Relaxed crystal structures

RbPt2Ge2 (Fmmm), relaxed in r2SCAN:
{"group": "Fmmm", "cell": {"a": 5.598, "b": 6.457, "c": 13.706}, "sites": [["Rb", "4a", 0, 0, 0], ["Pt", "8f", 0.25, 0.25, 0.25], ["Ge", "8i", 0, 0, 0.3432]]}

Cs3Pt6Sn2Ge4 (Fmmm), relaxed in r2SCAN:
{"group": "Fmmm", "cell": {"a": 5.639, "b": 20.109, "c": 14.771}, "sites": [["Cs", "4a", 0, 0, 0], ["Cs", "8h", 0, 0.3355, 0], ["Pt", "8f", 0.25, 0.25, 0.25], ["Pt", "16k", 0.25, 0.1024, 0.25], ["Sn", "8i", 0, 0, 0.3201], ["Ge", "16m", 0, 0.3253, 0.3443]]}

CsPt2Ge2 (Imma), relaxed in r2SCAN:
{"group": "Imma", "cell": {"a": 5.604, "b": 12.666, "c": 14.742}, "sites": [["Cs", "4a", 0, 0, 0], ["Cs", "4e", 0, 0.25, 0.4858], ["Pt", "8g", 0.25, 0.1057, 0.25], ["Pt", "8g", 0.25, 0.6349, 0.25], ["Ge", "4e", 0, 0.25, 0.1811], ["Ge", "4e", 0, 0.25, 0.8485], ["Ge", "8h", 0, 0.0142, 0.6569]]}

Cs3Pt6Ge4Si2 (Fmmm), relaxed in r2SCAN:
{"group": "Fmmm", "cell": {"a": 5.588, "b": 19.124, "c": 14.668}, "sites": [["Cs", "4a", 0, 0, 0], ["Cs", "8h", 0, 0.3353, 0], ["Pt", "8f", 0.25, 0.25, 0.25], ["Pt", "16k", 0.25, 0.0803, 0.25], ["Si", "8i", 0, 0, 0.332], ["Ge", "16m", 0, 0.3339, 0.3375]]}

Cs2NiPt3Ge4 (C222), relaxed in r2SCAN:
{"group": "C222", "cell": {"a": 5.598, "b": 15.01, "c": 6}, "sites": [["Cs", "4k", 0.25, 0.25, 0.7457], ["Ni", "2a", 0, 0, 0], ["Pt", "2b", 0, 0.5, 0], ["Pt", "2c", 0.5, 0, 0.5], ["Pt", "2d", 0, 0, 0.5], ["Ge", "8l", 0.2394, 0.0893, 0.2405]]}

Cs2NiPt3Ge4 (C222), relaxed in PBEsol:
{"group": "C222", "cell": {"a": 5.626, "b": 14.951, "c": 5.624}, "sites": [["Cs", "4k", 0.25, 0.25, 0.7443], ["Ni", "2a", 0, 0, 0], ["Pt", "2b", 0, 0.5, 0], ["Pt", "2c", 0.5, 0, 0.5], ["Pt", "2d", 0, 0, 0.5], ["Ge", "8l", 0.2386, 0.0958, 0.2381]]}

Cs2NiPt3Ge4 (P1), relaxed in r2SCAN:
{"group": "P1", "cell": {"a": 6.67, "b": 6.676, "c": 7.929, "alpha": 124.27, "beta": 125.96, "gamma": 64.33}, "sites": [["Cs", "1a", 0.874, 0.126, 0.25], ["Cs", "1a", 0.1265, 0.8702, 0.7507], ["Ni", "1a", 0.7054, 0.5021, 0.7016], ["Pt", "1a", 0.4777, 0.2752, 0.7864], ["Pt", "1a", 0.2756, 0.4807, 0.2887], ["Pt", "1a", 0.5026, 0.7126, 0.2097], ["Ge", "1a", 0.8119, 0.5365, 0.0591], ["Ge", "1a", 0.486, 0.1624, 0.4333], ["Ge", "1a", 0.147, 0.4633, 0.9144], ["Ge", "1a", 0.5325, 0.8196, 0.5809]]}

Cs2NiPt3Ge4 (I212121), relaxed in r2SCAN:
{"group": "I2_12_12_1", "cell": {"a": 5.53, "b": 12.412, "c": 14.831}, "sites": [["Cs", "4a", 0.492, 0, 0.25], ["Cs", "4c", 0, 0.25, 0.2338], ["Pt", "4b", 0.25, 0.1, 0], ["Pt", "4b", 0.25, 0.3984, 0], ["Ni", "4b", 0.25, 0.6407, 0], ["Pt", "4b", 0.25, 0.8616, 0], ["Ge", "4c", 0, 0.25, 0.9324], ["Ge", "4c", 0, 0.25, 0.5969], ["Ge", "8d", -0.0125, 0.0228, 0.4084]]}

Cs2NiPt3Ge4 (P1), relaxed in r2SCAN:
{"group": "P1", "cell": {"a": 4.197, "b": 7.784, "c": 8.326, "alpha": 100.36, "beta": 98.01, "gamma": 103.32}, "sites": [["Cs", "1a", 0, 0, 0], ["Cs", "1a", 0.0414, 0.9656, 0.5105], ["Ni", "1a", 0.8383, 0.4786, 0.6029], ["Pt", "1a", 0.2041, 0.4994, 0.9002], ["Pt", "1a", 0.2936, 0.4674, 0.3788], ["Pt", "1a", 0.7482, 0.4902, 0.1358], ["Ge", "1a", 0.3421, 0.6752, 0.1874], ["Ge", "1a", 0.4272, 0.6242, 0.6744], ["Ge", "1a", 0.6177, 0.34, 0.8179], ["Ge", "1a", 0.7046, 0.2906, 0.3368]]}
